Relaxed crystal structures

Co3Pd8 (C2/m), relaxed in r2SCAN:
{"group": "C2/m", "cell": {"a": 8.54, "b": 3.916, "c": 9.583, "beta": 104.81}, "sites": [["Co", "2a", 0, 0, 0], ["Co", "4i", 0.4601, 0, 0.1762], ["Pd", "4i", 0.0868, 0, 0.6446], ["Pd", "4i", 0.1818, 0, 0.2608], ["Pd", "4i", 0.2788, 0, 0.9171], ["Pd", "4i", 0.363, 0, 0.5498]]}

Ni8Ir3 (C2/m), relaxed in r2SCAN:
{"group": "C2/m", "cell": {"a": 8.014, "b": 3.617, "c": 9.194, "beta": 105.46}, "sites": [["Ir", "2a", 0, 0, 0], ["Ir", "4i", 0.4525, 0, 0.1911], ["Ni", "4i", 0.0912, 0, 0.6262], ["Ni", "4i", 0.1824, 0, 0.2815], ["Ni", "4i", 0.2715, 0, 0.9016], ["Ni", "4i", 0.3626, 0, 0.5439]]}

Ni8Rh3 (C2/m), relaxed in r2SCAN:
{"group": "C2/m", "cell": {"a": 8.028, "b": 3.6, "c": 9.167, "beta": 105.35}, "sites": [["Rh", "2a", 0, 0, 0], ["Rh", "4i", 0.453, 0, 0.192], ["Ni", "4i", 0.0919, 0, 0.6271], ["Ni", "4i", 0.1826, 0, 0.2803], ["Ni", "4i", 0.2722, 0, 0.9044], ["Ni", "4i", 0.3622, 0, 0.543]]}

Co3Pt8 (C2/m), relaxed in r2SCAN:
{"group": "C2/m", "cell": {"a": 8.594, "b": 3.857, "c": 9.904, "beta": 105.59}, "sites": [["Co", "2a", 0, 0, 0], ["Co", "4i", 0.4528, 0, 0.1781], ["Pt", "4i", 0.0909, 0, 0.6439], ["Pt", "4i", 0.1739, 0, 0.2589], ["Pt", "4i", 0.279, 0, 0.9162], ["Pt", "4i", 0.3642, 0, 0.5512]]}
